Relaxed surfaces of SrCaAg2 (Pmma)

Miller indices refer to the conventional cell with roughly a = 4.8 Å, b = 4.2 Å, c = 11.7 Å. A slab's termination, or an adsorbate's site, needn't be the most stable one. Unless it was free, the lattice is the bulk crystal's, which may come from another functional.

A (010) slab with CO added as an adsorbate (16 Ag, 1 C, 8 Ca, 1 O and 8 Sr atoms), relaxed in RPBE with the first 16 atoms held:
34
Lattice="9.7059 0 0 0 11.9415 0 0 0 21.9135" pbc="T T F"
Sr 3.64 1.791 6.541
Sr 8.493 1.791 6.541
Sr 1.213 10.151 6.541
Sr 6.066 10.151 6.541
Ag 3.64 5.146 6.608
Ag 8.493 5.146 6.608
Ag 1.213 6.796 6.608
Ag 6.066 6.796 6.608
Ag 1.213 0.894 8.621
Ag 6.066 0.894 8.621
Ca 1.213 4.393 8.621
Ca 6.066 4.393 8.621
Ca 3.64 7.548 8.621
Ca 8.493 7.548 8.621
Ag 3.64 11.047 8.621
Ag 8.493 11.047 8.621
Ag 1.213 6.748 10.545
Ag 3.695 5.164 10.822
Ag 8.437 5.164 10.822
Sr 3.603 1.785 10.855
Sr 8.529 1.785 10.855
Ag 6.066 6.892 10.924
Sr 6.066 10.268 10.898
Sr 1.213 10.184 11.079
Ca 6.066 4.362 12.749
Ca 1.213 4.644 12.827
C 1.213 6.97 12.944
Ca 3.531 7.739 12.868
Ca 8.6 7.739 12.868
Ag 6.066 1.065 12.987
Ag 1.213 1.03 13.051
O 1.213 8.318 13.052
Ag 3.71 11.214 13.059
Ag 8.422 11.214 13.06

A (010) slab with CO added as an adsorbate (16 Ag, 1 C, 8 Ca, 1 O and 8 Sr atoms), relaxed in RPBE with the first 16 atoms held:
34
Lattice="9.7059 0 0 0 11.9415 0 0 0 21.9135" pbc="T T F"
Sr 3.64 1.791 6.541
Sr 8.493 1.791 6.541
Sr 1.213 10.151 6.541
Sr 6.066 10.151 6.541
Ag 3.64 5.146 6.608
Ag 8.493 5.146 6.608
Ag 1.213 6.796 6.608
Ag 6.066 6.796 6.608
Ag 1.213 0.894 8.621
Ag 6.066 0.894 8.621
Ca 1.213 4.393 8.621
Ca 6.066 4.393 8.621
Ca 3.64 7.548 8.621
Ca 8.493 7.548 8.621
Ag 3.64 11.047 8.621
Ag 8.493 11.047 8.621
Ag 8.493 5.067 10.449
Ag 1.246 6.762 10.825
Ag 6.033 6.762 10.825
Sr 3.64 1.655 10.914
Ag 3.64 5.032 10.927
Sr 1.159 10.154 10.88
Sr 6.12 10.154 10.88
Sr 8.493 1.851 11.112
C 8.493 4.046 12.463
Ca 3.64 7.578 12.723
Ca 8.493 7.172 12.764
Ca 1.145 4.223 12.953
Ca 6.135 4.223 12.953
Ag 3.64 10.89 12.996
Ag 1.26 0.751 13.103
Ag 6.019 0.751 13.103
Ag 8.493 10.919 13.083
O 8.493 4.982 13.482

A (010) slab (16 Ag, 8 Ca and 8 Sr atoms), relaxed in RPBE with the first 16 atoms held:
32
Lattice="9.7059 0 0 0 11.9415 0 0 0 21.9135" pbc="T T F"
Sr 3.64 1.791 6.541
Sr 8.493 1.791 6.541
Sr 1.213 10.151 6.541
Sr 6.066 10.151 6.541
Ag 3.64 5.146 6.608
Ag 8.493 5.146 6.608
Ag 1.213 6.796 6.608
Ag 6.066 6.796 6.608
Ag 1.213 0.894 8.621
Ag 6.066 0.894 8.621
Ca 1.213 4.393 8.621
Ca 6.066 4.393 8.621
Ca 3.64 7.548 8.621
Ca 8.493 7.548 8.621
Ag 3.64 11.047 8.621
Ag 8.493 11.047 8.621
Sr 3.64 1.712 10.84
Sr 8.493 1.711 10.843
Ag 3.64 5.119 10.846
Ag 8.493 5.118 10.848
Ag 1.213 6.824 10.847
Ag 6.066 6.824 10.847
Sr 1.214 10.233 10.841
Sr 6.066 10.233 10.841
Ca 1.215 4.276 12.691
Ca 6.064 4.276 12.691
Ca 3.64 7.668 12.689
Ca 8.493 7.669 12.69
Ag 1.214 0.909 13.002
Ag 6.065 0.909 13.002
Ag 3.64 11.037 13.003
Ag 8.493 11.037 13.004
